Relaxed structures from a DFT study of these cases:
- Ni (Fm-3m)
- pseudomorphic Ni on Pt(111)

They can include metastable forms and reference structures, such as a clean host or a free molecule. Learned potentials proposed many of the starting structures, and made any amorphous part.

Whole layers (NiPt8, net moment 1.6 μB), relaxed in r2SCAN+rVV10 with the first 2 atoms held:
9
Lattice="2.7759 0 0 1.3879 2.404 0 0 0 37.9" pbc="T T F"
Pt 1.388 0.801 2
Pt 2.776 1.603 4.266
Pt 0 0 6.522
Pt 1.388 0.801 8.78
Pt 2.776 1.603 11.045
Pt 0 0 13.315
Pt 1.388 0.801 15.597
Pt 2.776 1.603 17.922
Ni 0 0 19.917

Whole layers (NiPt8, net moment 1.8 μB), relaxed in r2SCAN+rVV10 with the first 2 atoms held:
9
Lattice="2.7759 0 0 1.3879 2.404 0 0 0 37.9" pbc="T T F"
Pt 1.388 0.801 2
Pt 2.776 1.603 4.266
Pt 0 0 6.522
Pt 1.388 0.801 8.78
Pt 2.776 1.603 11.047
Pt 0 0 13.316
Pt 1.388 0.801 15.597
Pt 2.776 1.603 17.928
Ni 1.388 0.801 19.935

Whole layers (NiPt8, net moment 1.2 μB), relaxed in PBEsol with the first 2 atoms held:
9
Lattice="2.7707 0 0 1.3854 2.3995 0 0 0 37.8295" pbc="T T F"
Pt 1.385 0.8 1.996
Pt 2.771 1.6 4.259
Pt 0 0 6.509
Pt 1.385 0.8 8.763
Pt 2.77 1.599 11.025
Pt 0 0 13.29
Pt 1.385 0.8 15.562
Pt 2.77 1.599 17.852
Ni 0 0 19.818

Whole layers (NiPt8, net moment 1.2 μB), relaxed in rev-vdW-DF2 with the first 2 atoms held:
9
Lattice="2.7964 0 0 1.3982 2.4218 0 0 0 38.1801" pbc="T T F"
Pt 1.398 0.807 2.015
Pt 2.796 1.615 4.298
Pt 0 0 6.569
Pt 1.398 0.807 8.845
Pt 2.796 1.615 11.128
Pt 0 0 13.414
Pt 1.398 0.807 15.709
Pt 2.796 1.615 18.023
Ni 0 0 20.01

Whole layers (NiPt8, net moment 1.3 μB), relaxed in RPBE with the first 2 atoms held:
9
Lattice="2.8235 0 0 1.4117 2.4452 0 0 0 38.5496" pbc="T T F"
Pt 1.412 0.815 2.034
Pt 2.823 1.63 4.34
Pt 0 0 6.632
Pt 1.412 0.815 8.929
Pt 2.823 1.63 11.234
Pt 0 0 13.543
Pt 1.412 0.815 15.86
Pt 2.823 1.63 18.203
Ni 0 0 20.216

Whole layers (Ni2Pt8, net moment 2.3 μB), relaxed in r2SCAN+rVV10 with the first 2 atoms held:
10
Lattice="2.7759 0 0 1.3879 2.404 0 0 0 37.9" pbc="T T F"
Pt 1.388 0.801 2
Pt 2.776 1.603 4.266
Pt 0 0 6.521
Pt 1.387 0.802 8.778
Pt 2.775 1.604 11.042
Pt 2.775 0.002 13.311
Pt 1.387 0.803 15.595
Pt 2.775 1.603 17.919
Ni 2.775 0.001 19.942
Ni 1.387 0.802 21.742

Whole layers (Ni2Pt8, net moment 2.5 μB), relaxed in r2SCAN+rVV10 with the first 2 atoms held:
10
Lattice="2.7759 0 0 1.3879 2.404 0 0 0 37.9" pbc="T T F"
Pt 1.388 0.801 2
Pt 2.776 1.603 4.266
Pt 0 0 6.521
Pt 1.388 0.801 8.779
Pt 2.776 1.603 11.044
Pt 0.001 0 13.315
Pt 1.388 0.801 15.601
Pt 2.776 1.603 17.921
Ni 0.001 0 19.921
Ni 2.776 1.603 21.736

Whole layers (Ni2Pt8, net moment 1.8 μB), relaxed in PBEsol with the first 2 atoms held:
10
Lattice="2.7707 0 0 1.3854 2.3995 0 0 0 37.8295" pbc="T T F"
Pt 1.385 0.8 1.996
Pt 2.771 1.6 4.259
Pt 2.769 0.008 6.508
Pt 1.383 0.816 8.762
Pt 2.767 1.622 11.023
Pt 2.766 0.028 13.287
Pt 1.379 0.832 15.56
Pt 2.764 1.634 17.855
Ni 2.764 0.035 19.876
Ni 1.378 0.836 21.635

Whole layers (Ni2Pt8, net moment 1.8 μB), relaxed in rev-vdW-DF2 with the first 2 atoms held:
10
Lattice="2.7964 0 0 1.3982 2.4218 0 0 0 38.1801" pbc="T T F"
Pt 1.398 0.807 2.015
Pt 2.796 1.615 4.298
Pt 1.399 2.421 6.568
Pt 1.399 0.806 8.842
Pt 2.798 1.612 11.124
Pt 1.4 2.419 13.408
Pt 1.401 0.804 15.703
Pt 2.799 1.612 18.023
Ni 1.4 2.419 20.06
Ni 1.4 0.805 21.837

Whole layers (Ni2Pt8, net moment 1.9 μB), relaxed in RPBE with the first 2 atoms held:
10
Lattice="2.8235 0 0 1.4117 2.4452 0 0 0 38.5496" pbc="T T F"
Pt 1.412 0.815 2.034
Pt 2.823 1.63 4.34
Pt 0 0 6.631
Pt 1.411 0.815 8.928
Pt 2.823 1.63 11.232
Pt 2.823 0 13.54
Pt 1.411 0.816 15.858
Pt 2.823 1.63 18.207
Ni 0 0 20.276
Ni 1.412 0.815 22.102

Whole layers (Ni3Pt8, net moment 2.5 μB), relaxed in r2SCAN+rVV10 with the first 2 atoms held:
11
Lattice="2.7759 0 0 1.3879 2.404 0 0 0 37.9" pbc="T T F"
Pt 1.388 0.801 2
Pt 2.776 1.603 4.266
Pt 2.775 0.001 6.521
Pt 1.388 0.802 8.779
Pt 2.775 1.604 11.044
Pt 2.775 0.002 13.312
Pt 1.387 0.804 15.595
Pt 2.775 1.607 17.917
Ni 2.775 0.004 19.94
Ni 1.387 0.806 21.797
Ni 2.775 1.607 23.598

Whole layers (Ni3Pt8, net moment 2.5 μB), relaxed in r2SCAN+rVV10 with the first 2 atoms held:
11
Lattice="2.7759 0 0 1.3879 2.404 0 0 0 37.9" pbc="T T F"
Pt 1.388 0.801 2
Pt 2.776 1.603 4.266
Pt 0 0 6.521
Pt 1.387 0.802 8.78
Pt 2.776 1.603 11.044
Pt 2.775 0 13.313
Pt 1.387 0.801 15.597
Pt 2.775 1.603 17.92
Ni 2.775 0.001 19.943
Ni 1.387 0.801 21.794
Ni 4.163 2.404 23.594

Whole layers (Ni3Pt8, net moment 2.3 μB), relaxed in PBEsol with the first 2 atoms held:
11
Lattice="2.7707 0 0 1.3854 2.3995 0 0 0 37.8295" pbc="T T F"
Pt 1.385 0.8 1.996
Pt 2.771 1.6 4.259
Pt 0 0 6.508
Pt 1.385 0.8 8.763
Pt 2.771 1.6 11.025
Pt 0 0 13.288
Pt 1.385 0.8 15.56
Pt 2.771 1.6 17.856
Ni 0 0 19.883
Ni 1.385 0.8 21.707
Ni 2.771 1.6 23.487

Whole layers (Ni3Pt8, net moment 2.3 μB), relaxed in rev-vdW-DF2 with the first 2 atoms held:
11
Lattice="2.7964 0 0 1.3982 2.4218 0 0 0 38.1801" pbc="T T F"
Pt 1.398 0.807 2.015
Pt 2.796 1.615 4.298
Pt 1.399 2.421 6.569
Pt 1.4 0.804 8.846
Pt 2.798 1.61 11.129
Pt 1.4 2.416 13.413
Pt 1.401 0.801 15.706
Pt 2.799 1.608 18.026
Ni 1.401 2.415 20.069
Ni 1.401 0.801 21.906
Ni 2.799 1.608 23.706

Whole layers (Ni3Pt8, net moment 2.5 μB), relaxed in RPBE with the first 2 atoms held:
11
Lattice="2.8235 0 0 1.4117 2.4452 0 0 0 38.5496" pbc="T T F"
Pt 1.412 0.815 2.034
Pt 2.823 1.63 4.34
Pt 2.823 0.001 6.631
Pt 1.411 0.816 8.928
Pt 2.823 1.632 11.232
Pt 2.823 0.002 13.539
Pt 1.411 0.818 15.855
Pt 2.823 1.633 18.203
Ni 2.823 0.003 20.281
Ni 1.411 0.818 22.172
Ni 2.823 1.633 24.02

Whole layers (NiPt8, net moment 1.1 μB), relaxed in r2SCAN+rVV10 with the first 2 atoms held:
9
Lattice="2.7759 0 0 1.3879 2.404 0 0 0 37.9" pbc="T T F"
Pt 1.388 0.801 2
Pt 2.776 1.603 4.266
Pt 4.162 2.403 6.52
Pt 1.387 0.801 8.777
Pt 2.774 1.602 11.047
Pt 4.162 2.403 13.335
Pt 1.386 0.8 15.666
Ni 2.775 1.602 17.672
Pt 4.163 2.403 19.685

Whole layers (NiPt8, net moment 1.1 μB), relaxed in r2SCAN+rVV10 with the first 2 atoms held:
9
Lattice="2.7759 0 0 1.3879 2.404 0 0 0 37.9" pbc="T T F"
Pt 1.388 0.801 2
Pt 2.776 1.603 4.266
Pt 0 0 6.52
Pt 1.388 0.802 8.778
Pt 2.777 1.604 11.047
Pt 0.001 0.001 13.336
Pt 1.389 0.803 15.666
Ni 2.777 1.604 17.665
Pt 1.389 0.803 19.71

Whole layers (NiPt8, net moment 1.5 μB), relaxed in PBEsol with the first 2 atoms held:
9
Lattice="2.7707 0 0 1.3854 2.3995 0 0 0 37.8295" pbc="T T F"
Pt 1.385 0.8 1.996
Pt 2.771 1.6 4.259
Pt 1.385 2.399 6.508
Pt 1.385 0.8 8.762
Pt 2.77 1.599 11.026
Pt 0 0 13.301
Pt 1.385 0.8 15.595
Ni 2.771 1.6 17.586
Pt 0 0 19.596

Whole layers (NiPt8, net moment 1.5 μB), relaxed in rev-vdW-DF2 with the first 2 atoms held:
9
Lattice="2.7964 0 0 1.3982 2.4218 0 0 0 38.1801" pbc="T T F"
Pt 1.398 0.807 2.015
Pt 2.796 1.615 4.298
Pt 2.796 0 6.569
Pt 1.398 0.807 8.844
Pt 2.796 1.614 11.129
Pt 4.194 2.421 13.427
Pt 1.397 0.807 15.747
Ni 2.796 1.614 17.753
Pt 4.194 2.421 19.779

Whole layers (NiPt8, net moment 1.6 μB), relaxed in RPBE with the first 2 atoms held:
9
Lattice="2.8235 0 0 1.4117 2.4452 0 0 0 38.5496" pbc="T T F"
Pt 1.412 0.815 2.034
Pt 2.823 1.63 4.34
Pt 0.001 0 6.631
Pt 1.411 0.815 8.928
Pt 2.823 1.63 11.234
Pt 0 0 13.557
Pt 1.411 0.815 15.909
Ni 2.823 1.63 17.949
Pt 4.235 2.445 20.008
